Relaxed crystal structures

Sr2Pd2Au15 (R-3m), relaxed in r2SCAN:
{"group": "R-3m", "cell": {"a": 9.603, "c": 13.992}, "sites": [["Sr", "6c", 0, 0, 0.3335], ["Pd", "6c", 0, 0, 0.098], ["Au", "9d", 0.5, 0, 0.5], ["Au", "18f", 0.3007, 0, 0], ["Au", "18h", 0.1651, 0.8349, 0.485]]}

PdAu2 (P-3m1), relaxed in r2SCAN:
{"group": "P-3m1", "cell": {"a": 2.88, "c": 6.952}, "sites": [["Pd", "1a", 0, 0, 0], ["Au", "2d", "1/3", "2/3", 0.3269]]}

Pd3Au8In (P3m1), relaxed in r2SCAN:
{"group": "P3m1", "cell": {"a": 5.8, "c": 7.033}, "sites": [["Au", "1a", 0, 0, 0], ["Pd", "3d", 0.501, 0.499, 0.0016], ["In", "1b", "1/3", "2/3", 0.3097], ["Au", "3d", 0.8325, 0.1675, 0.3318], ["Au", "1c", "2/3", "1/3", 0.6758], ["Au", "3d", 0.1684, 0.8316, 0.6706]]}

Pd3Ag2Au4 (P31m), relaxed in r2SCAN:
{"group": "P31m", "cell": {"a": 4.97, "c": 6.964}, "sites": [["Pd", "3c", 0.3328, 0, 0], ["Au", "1a", 0, 0, 0.3251], ["Ag", "2b", "1/3", "2/3", 0.3271], ["Au", "3c", 0.6664, 0, 0.6704]]}

Pd3AgAu5 (P31m), relaxed in r2SCAN:
{"group": "P31m", "cell": {"a": 4.981, "c": 6.953}, "sites": [["Pd", "3c", 0.3337, 0, 0], ["Ag", "1a", 0, 0, 0.3281], ["Au", "2b", "1/3", "2/3", 0.326], ["Au", "3c", 0.667, 0, 0.6717]]}

TiPd5Au4 (Cmmm), relaxed in r2SCAN:
{"group": "Cmmm", "cell": {"a": 4.039, "b": 19.782, "c": 3.986}, "sites": [["Ti", "2a", 0, 0, 0], ["Pd", "2c", 0.5, 0, 0.5], ["Pd", "4i", 0, 0.4077, 0], ["Pd", "4j", 0, 0.0921, 0.5], ["Au", "4i", 0, 0.1964, 0], ["Au", "4j", 0, 0.3053, 0.5]]}

Pd5Au4In (Cmmm), relaxed in r2SCAN:
{"group": "Cmmm", "cell": {"a": 4.115, "b": 19.226, "c": 4.146}, "sites": [["In", "2a", 0, 0, 0], ["Pd", "2c", 0.5, 0, 0.5], ["Pd", "4i", 0, 0.4024, 0], ["Pd", "4j", 0, 0.0968, 0.5], ["Au", "4i", 0, 0.1971, 0], ["Au", "4j", 0, 0.303, 0.5]]}

Pd5Au4Al (Cmmm), relaxed in PBEsol:
{"group": "Cmmm", "cell": {"a": 3.995, "b": 19.219, "c": 4.01}, "sites": [["Al", "2a", 0, 0, 0], ["Pd", "2c", 0.5, 0, 0.5], ["Pd", "4i", 0, 0.4072, 0], ["Pd", "4j", 0, 0.0921, 0.5], ["Au", "4i", 0, 0.1956, 0], ["Au", "4j", 0, 0.3045, 0.5]]}

ScPd5Au4 (Cmmm), relaxed in r2SCAN:
{"group": "Cmmm", "cell": {"a": 4.055, "b": 20.024, "c": 4.013}, "sites": [["Sc", "2a", 0, 0, 0], ["Pd", "2c", 0.5, 0, 0.5], ["Pd", "4i", 0, 0.4034, 0], ["Pd", "4j", 0, 0.096, 0.5], ["Au", "4i", 0, 0.1973, 0], ["Au", "4j", 0, 0.3041, 0.5]]}

Pd5Au4Sn (Cmmm), relaxed in PBEsol:
{"group": "Cmmm", "cell": {"a": 4.079, "b": 19.264, "c": 4.061}, "sites": [["Sn", "2a", 0, 0, 0], ["Pd", "2c", 0.5, 0, 0.5], ["Pd", "4i", 0, 0.4028, 0], ["Pd", "4j", 0, 0.0967, 0.5], ["Au", "4i", 0, 0.1976, 0], ["Au", "4j", 0, 0.303, 0.5]]}

Pd5Au4Sn (Cmmm), relaxed in r2SCAN:
{"group": "Cmmm", "cell": {"a": 4.12, "b": 19.404, "c": 4.102}, "sites": [["Sn", "2a", 0, 0, 0], ["Pd", "2c", 0.5, 0, 0.5], ["Pd", "4i", 0, 0.4034, 0], ["Pd", "4j", 0, 0.096, 0.5], ["Au", "4i", 0, 0.1974, 0], ["Au", "4j", 0, 0.3034, 0.5]]}

Pd5Au4Sn (P-4m2), relaxed in r2SCAN:
{"group": "P-4m2", "cell": {"a": 4.088, "c": 19.615}, "sites": [["Pd", "2g", 0, 0.5, -0.0002], ["Sn", "2e", 0, 0, 0.0999], ["Pd", "2f", 0.5, 0.5, 0.0985], ["Pd", "2g", 0, 0.5, 0.1955], ["Pd", "2g", 0, 0.5, 0.8046], ["Au", "2e", 0, 0, 0.2961], ["Au", "2f", 0.5, 0.5, 0.295], ["Pd", "2g", 0, 0.5, 0.398], ["Au", "2g", 0, 0.5, 0.6022], ["Au", "1d", 0, 0, 0.5], ["Au", "1c", 0.5, 0.5, 0.5]]}

Pd5Au4Sn (P4/m), relaxed in r2SCAN:
{"group": "P4/m", "cell": {"a": 6.663, "c": 3.702}, "sites": [["Sn", "1a", 0, 0, 0], ["Au", "4j", 0.201, 0.4092, 0], ["Pd", "4k", 0.2903, 0.0985, 0.5], ["Pd", "1d", 0.5, 0.5, 0.5]]}
